Relaxed structures: In0.25Ga0.75As/In0.3125Al0.6875P on In0.25Ga0.75As(001)

Each layer is strained to the substrate's lattice, and an alloy is one quasirandom cell.

A superlattice of the two layers (Al15As24Ga17In16P24), relaxed in r2SCAN:
96
Lattice="8.1459 0 0 0 8.1459 0 0 0 33.5085" pbc="T T T"
Ga 8.131 4.085 0.727
In 8.124 8.129 0.687
Ga 4.08 4.083 0.76
Ga 4.087 8.133 0.751
As 2.024 4.094 2.071
As 2.114 8.129 2.132
As 6.03 0.011 2.249
As 6.113 4.063 2.184
Ga 6.093 2.051 3.647
Ga 6.094 6.097 3.6
In 2.041 2.055 3.653
In 2.041 6.093 3.692
As 8.046 2.035 5.136
As 4.197 6.099 5.126
As 8.015 6.109 5.109
As 4.164 2.044 5.152
Ga 4.126 4.087 6.503
Ga 8.084 4.088 6.502
Ga 4.128 8.128 6.507
Ga 8.087 8.129 6.504
As 2.042 4.159 7.799
As 2.034 8.053 7.817
As 6.095 4.071 7.942
As 6.109 0.001 7.959
In 2.052 2.043 9.314
Ga 6.097 2.047 9.321
Ga 2.051 6.095 9.296
Ga 6.1 6.098 9.316
As 8.136 6.036 10.668
As 4.091 6.112 10.728
As 4.184 2.028 10.813
As 8.037 2.112 10.755
Ga 4.125 4.088 12.144
Ga 8.083 4.094 12.151
Ga 4.136 8.126 12.169
In 8.084 8.125 12.225
As 2.035 4.063 13.408
As 2.159 0.012 13.55
As 6.096 4.097 13.641
As 5.984 8.131 13.779
In 2.081 6.063 15.038
In 2.082 2.087 15.08
Ga 6.058 2.081 15.101
Ga 6.056 6.072 15.126
As 8.056 2.041 16.499
As 8.079 6.107 16.475
As 4.159 2.165 16.648
As 4.13 5.981 16.624
In 0 4.088 18.088
In 4.073 8.134 18.081
In 8.144 8.133 18.08
Al 4.084 4.089 18.152
P 2.124 4.07 19.539
P 6.028 4.169 19.495
P 2.035 0.006 19.605
P 6.111 8.054 19.558
Al 2.051 2.048 20.871
In 6.1 2.052 20.895
Al 2.051 6.101 20.853
Al 6.1 6.1 20.857
P 4.085 6.111 22.148
P 8.138 6.098 22.128
P 0.107 2.044 22.252
P 3.968 2.036 22.273
Al 0.003 4.104 23.463
Al 4.073 4.106 23.467
Al 0.003 8.112 23.467
Al 4.073 8.114 23.471
P 2.037 4.185 24.696
P 2.046 8.037 24.716
P 6.101 0.001 24.774
P 6.111 4.072 24.754
In 2.053 2.049 26.071
Al 6.098 2.049 26.076
Al 2.049 6.099 26.065
Al 6.099 6.097 26.06
P 0.012 6.112 27.289
P 8.048 2.032 27.413
P 4.062 6.021 27.356
P 4.175 2.123 27.479
In 0.014 4.112 28.842
Al 4.074 4.111 28.788
In 4.069 8.106 28.837
In 0.013 8.103 28.853
P 2.171 4.079 30.24
P 5.989 4.203 30.161
P 6.108 8.028 30.31
P 2.046 8.144 30.384
Al 2.081 2.079 31.592
In 6.07 2.085 31.553
Al 2.079 6.07 31.599
Al 6.074 6.068 31.598
P 8.137 5.983 32.805
P 0.085 2.158 32.871
P 4.089 6.102 32.942
P 3.996 2.041 33.007
